Relaxed structures from a DFT study of the reaction MoO2Cl2* → MoO2Cl* + Cl* on Mo(110) precovered with 10.7 O per nm²

They can include metastable forms and reference structures, such as a clean host or a free molecule. Learned potentials proposed many of the starting structures, and made any amorphous part.

A slab (Mo64O12), relaxed in rev-vdW-DF2 with the first 32 atoms held:
76
Lattice="10.9074 0 0 -3.6358 10.2836 0 0 0 25" pbc="T T F"
Mo 0 0 6
Mo 2.727 0 6
Mo 5.454 0 6
Mo 8.181 0 6
Mo -0.909 2.571 6
Mo 1.818 2.571 6
Mo 4.545 2.571 6
Mo 7.272 2.571 6
Mo -1.818 5.142 6
Mo 0.909 5.142 6
Mo 3.636 5.142 6
Mo 6.363 5.142 6
Mo -2.727 7.713 6
Mo 0 7.713 6
Mo 2.727 7.713 6
Mo 5.454 7.713 6
Mo 0.909 1.285 8.226
Mo 3.636 1.285 8.226
Mo 6.363 1.285 8.226
Mo 9.089 1.285 8.226
Mo 0 3.856 8.226
Mo 2.727 3.856 8.226
Mo 5.454 3.856 8.226
Mo 8.181 3.856 8.226
Mo -0.909 6.427 8.226
Mo 1.818 6.427 8.226
Mo 4.545 6.427 8.226
Mo 7.272 6.427 8.226
Mo -1.818 8.998 8.226
Mo 0.909 8.998 8.226
Mo 3.636 8.998 8.226
Mo 6.363 8.998 8.226
Mo -0.906 2.569 10.438
Mo 0.906 5.147 10.422
Mo 9.071 5.152 10.444
Mo -0.054 7.728 10.442
Mo 2.687 7.735 10.446
Mo 0.022 0.011 10.525
Mo 2.677 0.037 10.495
Mo 5.405 0.017 10.491
Mo 1.804 2.588 10.496
Mo 4.54 2.614 10.465
Mo 7.261 2.582 10.48
Mo 3.615 5.177 10.457
Mo 6.341 5.166 10.477
Mo 5.437 7.718 10.46
Mo 8.157 7.721 10.458
Mo 4.539 10.277 10.488
Mo 1.694 6.56 12.543
Mo -0.086 3.794 12.581
Mo -0.913 6.318 12.582
Mo 9.063 1.262 12.683
Mo 6.33 1.376 12.748
Mo 3.675 1.616 12.671
Mo 8.084 3.82 12.653
Mo 5.359 3.982 12.727
Mo 2.596 4.059 12.731
Mo 7.216 6.375 12.723
Mo 4.414 6.555 12.72
Mo -1.894 8.786 12.733
Mo 6.277 8.957 12.727
Mo 0.84 9.129 12.664
Mo 3.552 9.079 12.672
Mo 1.149 1.068 13.133
O -0.707 10.19 13.692
O -0.352 2.203 13.775
O 7.804 2.256 13.888
O 5.074 2.359 13.946
O 6.852 4.756 13.913
O 3.97 4.956 13.902
O -2.159 7.131 13.896
O 5.849 7.318 13.904
O 4.955 9.905 13.885
O 2.225 9.995 13.873
O 2.306 2.458 13.956
O -3.2 9.718 13.992
